Relaxed crystal structures

Lu2Si2O7 (C2/m), relaxed in PBEsol:
{"group": "C2/m", "cell": {"a": 6.736, "b": 8.821, "c": 4.734, "beta": 102.07}, "sites": [["Lu", "4g", 0, 0.3075, 0], ["Si", "4i", 0.2215, 0, 0.4107], ["O", "2c", 0, 0, 0.5], ["O", "4i", 0.3871, 0, 0.7162], ["O", "8j", 0.2367, 0.1526, 0.2185]]}
